Relaxed point defects in N3Hf2Na (P63/mmc)

Each is one defect in a periodic cell, named by the atoms that it adds and removes. Nearby atoms may have rearranged, and its site needn't be the most stable one. Unless it was free, the lattice is the bulk crystal's, which may come from another functional.

One interstitial He atom (HeHf28N42Na14), relaxed in r2SCAN with the lattice free:
85
Lattice="6.4751 5.6076 0 1.6188 -8.4114 0 0 0 -16.7648" pbc="T T T"
Hf 3.238 -3.736 -15.35
Hf 6.476 -3.736 -15.35
Hf 4.858 -0.932 -15.35
Hf 1.62 -6.54 -15.349
Hf 1.62 -0.933 -15.349
Hf 3.239 1.872 -15.349
Hf 6.476 1.871 -15.35
N 1.62 -4.671 -14.379
N 4.858 -4.671 -14.379
N 3.239 -1.867 -14.379
N 6.476 -1.867 -14.379
N 1.62 0.937 -14.379
N 4.857 0.937 -14.379
N 6.476 3.741 -14.379
Na 1.619 -8.409 -12.591
Na 3.239 -5.605 -12.591
Na 1.62 -2.802 -12.591
Na 4.857 -2.802 -12.591
Na 3.239 0.002 -12.591
Na 6.475 0.003 -12.591
Na 4.858 2.807 -12.591
N 1.62 -4.671 -10.803
N 4.858 -4.671 -10.802
N 3.239 -1.867 -10.802
N 6.476 -1.867 -10.802
N 1.62 0.937 -10.803
N 4.857 0.937 -10.803
N 6.476 3.741 -10.803
Hf 1.62 -6.54 -9.833
Hf 3.238 -3.736 -9.831
Hf 6.476 -3.736 -9.831
Hf 1.62 -0.933 -9.833
Hf 4.858 -0.932 -9.831
Hf 3.239 1.872 -9.833
Hf 6.476 1.871 -9.832
N 1.621 -8.409 -8.409
N 3.238 -5.606 -8.409
N 1.62 -2.804 -8.411
N 4.857 -2.802 -8.409
N 3.238 0.003 -8.409
N 6.474 0.003 -8.411
N 4.859 2.807 -8.411
Hf 1.618 -4.672 -6.987
Hf 4.859 -4.671 -6.987
Hf 3.237 -1.868 -6.987
Hf 6.476 -1.865 -6.987
Hf 1.62 0.937 -6.993
Hf 4.858 0.939 -6.987
Hf 6.478 3.739 -6.987
N 1.613 -6.536 -6.024
N 3.238 -3.734 -6.011
N 6.475 -3.737 -6.011
N 1.62 -0.94 -6.024
N 4.859 -0.933 -6.011
N 3.245 1.875 -6.024
N 6.476 1.871 -6.011
Na 3.236 -5.482 -4.208
Na 7.99 -2.866 -4.208
Na 1.608 -2.784 -4.208
Na 4.857 -2.802 -4.208
Na 3.347 -0.057 -4.208
Na 6.497 0.004 -4.208
He 1.62 0.937 -4.208
Na 4.848 2.787 -4.208
N 1.613 -6.536 -2.393
N 3.238 -3.734 -2.406
N 6.475 -3.737 -2.406
N 1.62 -0.94 -2.393
N 4.859 -0.933 -2.406
N 3.245 1.875 -2.393
N 6.476 1.871 -2.406
Hf 1.618 -4.672 -1.43
Hf 4.859 -4.671 -1.43
Hf 3.237 -1.868 -1.43
Hf 6.476 -1.865 -1.43
Hf 1.62 0.937 -1.424
Hf 4.858 0.939 -1.43
Hf 6.478 3.739 -1.43
N 1.621 -8.409 -0.008
N 3.238 -5.606 -0.008
N 1.62 -2.804 -0.006
N 4.857 -2.802 -0.008
N 3.238 0.003 -0.008
N 6.474 0.003 -0.006
N 4.859 2.807 -0.006
